Relaxed structures: amorphous As24Ge11.5Sb10Te54.5

A learned potential made each cell by melting and quenching, and set its density. DFT then relaxed only the atoms.

A cell of the glass (As20Ge9Sb8Te44), relaxed in r2SCAN-D3:
81
Lattice="13.8802 0 0 0 13.8802 0 0 0 13.8802" pbc="T T T"
As 13.762 1.735 0.095
Te 11.692 9.698 0.236
Sb 6.013 0.035 0.252
As 3.955 11.233 0.305
Te 4.599 5.087 0.558
Te 10.026 0.388 0.726
As 12.442 13.514 0.746
As 2.329 12.953 1.168
As 3.151 9.267 1.547
As 0.899 10.287 1.573
Te 8.27 10.69 1.752
Sb 1.695 6.265 1.857
Te 8.447 4.794 2.163
As 8.657 7.463 2.228
Te 13.185 4.691 2.502
As 6.251 7.633 2.804
As 5.945 5.138 2.852
Te 10.831 10.335 2.867
Te 3.007 2.682 2.994
Te 13.799 8.383 3.118
Ge 3.234 0.081 3.296
Te 6.891 1.766 3.325
Te 13.224 0.599 3.553
Ge 0.603 2.866 3.933
Te 3.934 10.233 3.875
As 5.566 13.502 4.103
Sb 1.204 10.75 4.3
As 9.704 7.833 4.501
Te 3.096 6.175 4.673
Te 9.62 13.067 4.879
Te 8.078 9.784 5.25
As 6.171 7.924 5.275
Ge 11.42 0.922 5.488
Te 10.448 3.316 5.472
Te 2.016 13.562 5.687
Te 8.042 6.172 5.928
Sb 0.608 6.352 5.86
Sb 7.666 2.733 5.963
Ge 4.515 0.299 6.251
Te 0.208 3.55 6.439
Te 4.247 2.891 6.66
Te 12.579 9.859 6.978
Te 8.155 0.124 7.056
Te 4.729 10.737 7.372
Te 1.586 9.887 7.478
Te 12.462 0.452 7.906
Te 11.469 5.812 8.147
As 1.382 7.267 8.341
As 5.012 13.129 8.45
Ge 12.849 7.891 8.732
Te 5.127 6.675 8.813
As 10.645 12.727 8.916
Ge 3.253 2.503 9.035
Sb 8.87 6.478 9.118
Te 2.558 13.825 9.214
Te 8.057 3.681 9.368
Te 1.2 4.073 9.511
Te 8.357 9.744 9.473
As 12.718 11.518 9.491
Sb 5.54 9.262 9.936
Ge 6.031 4.901 10.624
As 7.681 0.865 10.857
Te 12.194 9.306 10.876
Te 11.476 2.465 10.976
As 4.608 2.925 11.024
As 13.843 1.23 11.509
Sb 10.142 13.824 11.488
Te 9.811 6.578 11.928
Te 6.732 12.365 11.907
Te 2.576 4.321 12.028
Te 2.569 7.871 11.985
Ge 8.625 8.911 12.009
Te 2.581 10.635 11.961
Te 13.244 12.628 12.109
Te 6.191 8.313 12.825
Ge 6.911 5.681 12.942
Te 7.418 2.267 13.094
Te 0.293 6.738 13.084
As 9.496 10.894 13.229
Te 3.331 0.808 13.398
Te 11.964 3.587 13.628

A cell of the glass (As18Ge9Sb8Te42), relaxed in r2SCAN-D3:
77
Lattice="13.6556 0 0 0 13.6556 0 0 0 13.6556" pbc="T T T"
Te 6.416 0.98 0.406
As 9.716 11.432 0.664
Sb 12.309 10.55 0.751
As 0.479 6.664 1.025
Te 4.049 10.864 0.977
As 6.585 10.716 1.562
Te 2.212 4.647 1.691
Te 9.893 8.969 1.66
Te 6.49 4.99 1.851
Te 11.953 5.722 2.117
As 0.743 1.47 2.17
Te 3.352 1.092 2.425
Te 9.479 2.472 2.494
As 1.058 8.535 2.501
As 6.877 2.463 2.568
As 3.92 8.093 2.676
Te 6.71 8.325 2.669
Te 11.617 11.899 3.426
As 0.527 3.544 3.527
Sb 4.29 5.48 3.582
Te 6.562 12.268 3.736
Ge 13.301 0.148 3.931
As 11.843 7.391 4.18
As 3.753 11.579 4.159
Sb 9.571 0.743 4.734
Te 0.719 7.387 4.801
As 3.486 9.164 4.913
As 3.955 1.352 5.012
Te 1.037 12.023 5.243
Te 12.061 1.863 5.471
Te 1.81 2.665 5.698
Ge 7.269 10.65 5.696
Te 10.732 5.825 5.961
Te 6.643 6.546 6.13
Ge 5.576 8.909 6.179
As 9.572 9.906 6.212
As 3.382 12.872 6.222
Te 8.227 2.595 6.354
Ge 9.006 7.568 6.904
Te 3.132 6.017 7.123
Te 0.52 5.149 7.504
Te 6.857 12.471 7.496
Sb 12.848 9.092 7.848
Te 10.709 13.011 7.807
Te 1.858 9.921 7.98
As 9.043 11.034 8.417
As 8.911 1.351 8.59
Te 4.068 2.038 8.593
Te 5.246 9.298 8.814
Ge 4.465 4.69 9.014
Te 0.833 0.969 9.351
Te 10.924 2.917 9.398
Te 9.161 7.15 9.486
Ge 6.328 6.896 9.574
Te 13.406 6.89 9.553
Ge 2.565 7.844 9.558
Te 7.321 3.643 9.859
Te 11.711 10.607 10.085
As 5.803 1.607 10.539
Te 4.045 12.462 10.529
Sb 1.356 11.697 10.685
Sb 12.112 0.794 11.196
Te 2.85 4.886 11.178
Ge 1.528 2.615 11.277
Ge 9.297 3.197 11.522
Te 8.48 10.961 11.992
Te 12.007 8.675 12.056
Te 1.997 9.092 12.088
Sb 4.809 9.894 12.065
Te 9.224 0.662 12.303
Te 5.989 7.155 12.321
Te 12.961 3.202 12.458
Sb 8.913 8.096 12.493
As 4.984 2.777 12.619
Te 2.977 1.115 12.889
Te 9.613 5.043 13.165
Te 0.258 12.865 13.153

A cell of the glass (As20Ge9Sb8Te44), relaxed in r2SCAN-D3:
81
Lattice="13.8802 0 0 0 13.8802 0 0 0 13.8802" pbc="T T T"
Sb 3.932 7.123 0.052
Te 13.854 12.79 0.177
Ge 6.733 0.329 0.443
Te 4.791 4.28 0.729
Te 1.574 2.533 0.861
Te 10.157 5.691 0.903
Te 11.418 1.341 0.971
Te 7.794 11.811 0.991
As 5.38 10.85 1.328
As 11.867 11.387 1.315
As 13.066 5.811 1.457
Sb 1.879 11.27 1.545
Te 5.973 8.305 1.639
Te 13.527 9.407 2.227
Ge 13.527 1.895 2.439
Sb 10.046 3.327 2.512
Te 1.75 6.369 2.501
Te 5.172 0.909 2.559
Ge 6.512 3.313 2.563
Te 9.98 8.879 2.747
Te 12.549 3.906 3.809
Te 0.865 0.226 3.997
Sb 9.781 11.516 4.02
Te 5.879 5.371 4.402
Te 1.93 4.715 4.72
Sb 6.909 12.989 4.742
Te 9.997 6.865 4.763
Te 4.395 11.634 4.8
Te 10.305 0.757 4.854
Te 12.305 10.938 5.133
As 3.324 8.221 5.229
Ge 12.553 13.552 5.327
Te 4.132 1.828 5.8
As 3.838 5.936 6.039
As 5.344 9.485 6.004
Te 13.354 7.606 6.241
Te 9.516 4.112 6.4
Te 8.355 11.123 6.434
As 1.306 11.159 6.54
Ge 7.307 5.554 6.7
Te 6.59 1.027 6.807
Ge 1.692 8.765 6.987
Sb 10.226 8.22 7.254
As 2.624 0.735 7.553
As 13.34 5.393 7.631
Te 12.946 0.378 7.794
Ge 3.184 12.151 7.826
Te 7.527 7.761 8.34
As 9.44 2.4 8.449
Te 5.84 4.176 8.434
Ge 13.675 11.807 8.384
Te 5.064 10.394 8.474
As 11.03 5.916 8.597
Sb 10.168 12.802 8.917
As 11.675 10.545 9.211
As 3.539 1.825 9.542
Te 2.21 8.168 9.459
Ge 0.35 6.328 9.781
Te 11.473 2.965 9.936
As 7.793 3.495 9.968
Te 5.558 0.121 10.11
Te 1.767 12.12 10.23
Te 8.655 9.137 10.694
Te 8.101 11.814 10.686
As 8.9 5.582 10.761
Te 12.027 7.195 10.806
Te 1.511 0.96 10.91
Te 11.712 13.659 11.244
Te 5.215 6.933 11.356
Te 1.666 4.801 11.5
As 12.524 11.13 11.491
As 10.31 4.231 12.296
As 6.27 3.579 12.437
As 7.236 5.857 12.588
As 5.096 10.805 12.745
Te 4.594 13.426 12.734
Te 2.646 9.798 13.065
Te 8.509 2.314 13.163
Te 10.701 10.239 13.196
Sb 13.478 3.926 13.292
Te 13.669 7.935 13.736

A cell of the glass (As18Ge9Sb8Te43), relaxed in r2SCAN-D3:
78
Lattice="13.7223 0 0 0 13.7223 0 0 0 13.7223" pbc="T T T"
Te 2.098 10.244 0.141
Te 11.962 3.369 0.283
As 0.568 2.122 0.428
Te 8.144 2.152 0.396
Te 5.554 7.506 0.356
Te 5.916 11.911 0.429
Sb 12.11 11.465 0.461
Te 8.726 8.368 0.793
Ge 4.549 9.807 0.981
As 9.275 5.803 1.434
Te 11.455 8.891 1.689
Te 4.376 0.159 2.347
As 6.028 4.061 2.487
Te 11.714 13.358 2.506
Te 0.719 13.544 2.819
As 7.348 1.995 2.927
Ge 7.665 9.32 3.181
Te 8.335 11.9 3.303
As 7.879 5.48 3.466
Te 1.213 9.274 3.48
Te 2.723 5.72 3.579
Te 12.489 5.906 3.643
Te 4.483 9.521 3.615
Sb 0.958 3.564 3.653
Te 9.218 3.367 4.251
Te 3.367 1.914 4.475
Ge 12.399 8.714 4.485
As 4.695 4.231 4.564
Ge 0.822 11.619 4.611
Sb 5.138 12.147 4.602
Te 9.361 8.441 5.076
Sb 9.083 11.181 6.003
Te 12.443 11.411 6.087
Te 12.512 1.623 6.175
Ge 12.859 5.422 6.171
Sb 6.31 7.678 6.183
Te 2.764 12.175 6.214
As 0.639 3.479 6.333
Te 3.461 7.424 6.748
Te 7.201 0.491 6.781
Te 13.448 7.933 7.019
As 6.613 3.991 7.13
Te 6.494 10.34 7.159
Te 10.502 5.359 7.288
As 10.919 7.915 7.843
Te 4.399 2.922 8.034
As 8.371 2.486 8.105
Te 7.149 6.24 8.446
As 2.997 9.162 8.704
Te 12.927 0.858 8.775
Sb 2.845 5.061 9.208
Te 9.578 12.555 9.202
Te 3.255 0.2 9.287
Sb 6.689 13.035 9.405
As 11.377 2.722 9.806
Te 1.446 11.826 9.848
As 12.979 4.585 10.119
Te 1.326 7.688 10.246
As 11.144 7.621 10.329
As 1.264 3.27 10.391
Te 7.359 1.865 10.484
Te 4.885 9.208 10.618
Te 8.698 8.568 10.693
Te 12.351 9.885 10.998
As 4.656 5.523 11.148
Ge 9.914 10.851 11.071
Te 9.213 4.722 11.372
Ge 3.222 11.132 11.657
Te 4.402 13.464 11.958
Sb 11.044 1.422 12.107
As 3.267 7.362 12.188
Te 0.031 0.296 12.322
Ge 12.216 5.616 12.357
Ge 1.778 3.735 12.706
Te 4.358 3.533 12.823
As 7.715 4.73 13.494
Te 9.409 11.85 13.463
Te 1.065 6.074 13.554

A cell of the glass (As20Ge10Sb8Te45), relaxed in r2SCAN-D3:
83
Lattice="13.9898 0 0 0 13.9898 0 0 0 13.9898" pbc="T T T"
Sb 10.329 9.471 0.167
As 4.318 13.829 0.329
Te 13.917 13.168 0.517
As 1.999 6.738 0.687
Te 4.116 8.257 1.143
Sb 0.068 9.747 1.409
Te 10.913 1.43 1.481
Te 8.014 7.068 1.637
Te 6.426 1.817 1.87
Sb 13.881 1.75 1.895
Te 2.672 4.521 1.979
Te 12.585 5.953 1.985
Te 4.813 11.777 1.989
As 8.585 12.29 2.029
Te 11.565 10.188 2.616
As 0.658 7.416 2.654
Te 2.714 1.381 3.014
Ge 6.621 13.43 2.963
Te 6.049 5.762 3.124
As 8.385 2.899 3.227
As 10.468 13.495 3.189
As 12.914 3.956 3.636
Sb 1.96 11.857 3.56
As 2.839 9.362 4.376
Ge 9.028 0.96 4.622
As 0.926 4.514 4.719
Te 13.153 0.556 4.808
As 7.449 4.46 4.905
Te 9.367 7.63 4.96
Te 8.08 10.057 5.023
Te 13.559 11.639 5.194
Sb 1.524 2.04 5.517
Te 6.999 13.568 5.518
Te 3.546 12.949 5.676
Te 0.687 8.88 5.882
Te 5.274 3.483 5.997
As 4.073 10.412 6.307
Te 10.082 2.335 6.586
Te 5.405 7.507 6.702
Te 11.734 5.771 6.806
As 11.061 8.294 6.842
Te 10.416 12.104 7.111
Ge 0.433 6.205 7.173
Ge 7.187 9.292 7.39
Ge 5.714 5.238 7.949
As 2.266 9.697 7.905
Sb 1.185 12.174 8.105
Ge 10.845 0.428 8.201
Te 4.136 0.772 8.291
Ge 7.515 2.197 8.378
Te 13.32 1.147 8.65
Te 6.327 11.299 8.775
Te 9.233 8.438 8.854
Te 1.512 3.889 8.99
Te 8.021 4.853 9.051
Te 13.815 7.934 9.348
Sb 9.062 11.526 9.541
Ge 4.012 4.501 9.615
As 3.181 12.823 9.846
Te 11.532 4.575 9.937
Te 9.09 0.669 10.166
Te 13.383 11.5 10.242
Te 5.228 2.281 10.402
Sb 0.054 5.595 10.839
As 5.084 8.074 10.801
As 13.448 0.005 11.058
As 1.925 0.47 11.194
Te 3.834 5.974 11.739
As 7.307 7.67 11.876
Te 2.239 10.565 12.15
Te 11.334 3.053 12.32
Te 6.264 13.349 12.577
Ge 4.51 9.435 12.785
Te 10.422 12.029 12.837
Te 7.037 10.128 12.877
Te 12.832 8.774 13.043
Te 7.456 3.885 13.053
Te 0.423 2.969 13.192
Ge 2.206 13.011 13.174
Te 3.272 3.05 13.633
As 6.376 6.228 13.688
Te 9.93 4.803 13.968
As 8.695 13.717 13.976

A cell of the glass (As20Ge9Sb8Te44), relaxed in r2SCAN-D3:
81
Lattice="13.8802 0 0 0 13.8802 0 0 0 13.8802" pbc="T T T"
Sb 3.451 8.302 0.067
As 10.118 1.386 0.189
As 8.906 3.523 0.434
Te 12.43 6.742 0.515
Te 12.975 12.818 0.754
As 2.726 10.775 0.984
As 3.654 4.175 1.338
Te 8.364 7.401 1.47
Te 11.549 10.067 1.797
Ge 9.258 11.202 2.099
Te 6.987 2.85 2.152
Te 12.831 3.481 2.157
Te 2.164 6.241 2.224
Ge 7.044 0.228 2.322
Ge 10.339 4.254 2.329
Te 2.38 2.137 2.372
As 10.693 6.701 2.525
As 4.65 10.837 2.583
Te 4.787 7.127 2.801
Te 4.611 13.437 3.104
Te 1.205 12.935 3.303
Te 1.135 9.14 3.408
Te 7.988 9.311 3.424
Te 9.194 13.313 3.596
As 13.658 0.68 4.637
Ge 9.586 3.732 4.619
As 3.184 10.32 4.588
Te 1.277 2.949 4.86
Te 4.867 4.032 5.058
As 4 8.013 5.145
Te 13.359 6.615 5.183
Te 13.068 10.691 5.423
Te 8.776 6 5.629
As 8.062 2.09 5.723
As 11.564 2.789 5.761
As 6.262 8.249 6.179
As 11.989 8.495 6.442
Te 5.902 10.914 6.498
Ge 3.364 2.615 6.699
Te 3.811 13.804 6.796
Sb 6.898 4.224 7.006
Sb 12.04 4.994 7.174
Te 0.181 0.09 7.259
Sb 6.694 13.681 7.294
As 9.884 2.016 7.428
As 12.446 12.04 7.691
Te 9.983 13.303 7.843
Te 2.88 7.018 8.082
Te 0.539 3.978 8.346
Te 5.639 7.291 8.573
Te 13.33 8.548 8.714
Te 3.051 10.887 9.086
Te 4.578 3.048 9.231
Ge 8.972 7.9 9.286
Ge 5.724 10.41 9.423
Sb 12.425 2.354 9.849
Sb 3.665 0.355 9.857
Te 9.211 10.491 10.009
Te 6.371 13.15 10.058
Te 8.709 4.272 10.168
Te 11.397 7.151 10.199
Sb 1.904 6.247 10.603
Te 0.288 0.385 10.867
Te 11.733 10.791 11.22
Te 6.65 2.817 11.279
As 1.949 11.15 11.398
Te 10.03 0.744 11.495
Te 8.344 6.608 11.627
Te 12.398 4.238 11.92
Te 4.332 5.66 11.929
Te 1.169 8.695 12.159
Te 5.501 9.598 12.253
Te 4.054 1.413 12.842
As 3.931 11.649 12.837
As 2.78 3.728 12.948
Ge 10.835 12.55 12.965
Sb 10.734 8.717 13.199
As 0.4 0.924 13.453
As 8.656 11.423 13.609
Ge 12.344 2.402 13.726
Te 7.055 13.437 13.673
